Computed properties of Sr2LiAgIn4Sn2 (Aem2)

Sr2LiAgIn4Sn2 was derived from SrAgIn2Sn (I4mm; itself a constructed crystal) by making a 2 + 2 superlattice of Ag and Li (110) planes.

Method
Structure relaxed by r2SCAN in our DFT code. Also run on that structure: TASK (VASP). Relaxed separately: PBEsol (our DFT code) and the machine-learned potential PET-OMat-S.

Computing times, on virtual CPUs of a shared AMD EPYC server
Method | k-points | One run
r2SCAN (our DFT code) | 6×6×3 | 4.5 min on 2 CPUs
PBEsol (our DFT code) | 6×6×3 | 2 min on 2 CPUs
TASK (VASP) | 6×6×3 | not given
r2SCAN+SOC (our DFT code) | 6×6×3 | 99 s on 16 CPUs
HSE06 (our DFT code) | 6×6×3 | 2 min on 16 CPUs
PET-OMat-S | n/a | under 1 s on 1 CPU
One run is the wall time to compute the 20-atom cell from scratch, at fixed geometry with those k-points, plus any analysis of its bands, orbitals and charges, which differs between methods.

TASK is a meta-GGA for band gaps, whose exchange depends strongly on the kinetic energy density, with LDA correlation. The density of states is a broadened average over interpolated bands, and can be 20% or more from the value at the Fermi level itself.

Structure
data_Sr2LiAgIn4Sn2
_symmetry_space_group_name_H-M 'Aem2'
_symmetry_Int_Tables_number 39
_cell_length_a 13.109
_cell_length_b 6.548
_cell_length_c 12.521
_cell_angle_alpha 90
_cell_angle_beta 90
_cell_angle_gamma 90
loop_
_atom_site_label
_atom_site_fract_x
_atom_site_fract_y
_atom_site_fract_z
Sr1 0.6268 0.25 0.2453
Sr2 0.1235 0.25 0.2503
Li1 0.3784 0.25 0.3597
Ag1 0.1275 0.25 0.8613
In1 0.5 0 0.4886
In2 0 0 0.489
In3 0.2541 0.0041 0.4885
Sn1 0.3748 0.25 0.1457
Sn2 0.1247 0.25 0.6428

Properties
Property | Method and value
Formation energy (eV/atom) | r2SCAN gives −0.464, PBEsol gives −0.418, PET-OMat-S gives −0.383
Volume per atom (Å³) | r2SCAN gives 26.87, PBEsol gives 26.03, PET-OMat-S gives 27.54
Bulk modulus (GPa) | PET-OMat-S gives 35
Density of states within 0.4 eV of E_F (states/eV per atom) | r2SCAN gives 0.22, PBEsol gives 0.25, TASK gives 0.18

It has no band gap in r2SCAN, and the states at the Fermi level are mainly In p and Sn p. It has none in HSE06 either.

Stability
At 0 K, PET-OMat-S finds no imaginary vibration in a supercell of 80 atoms.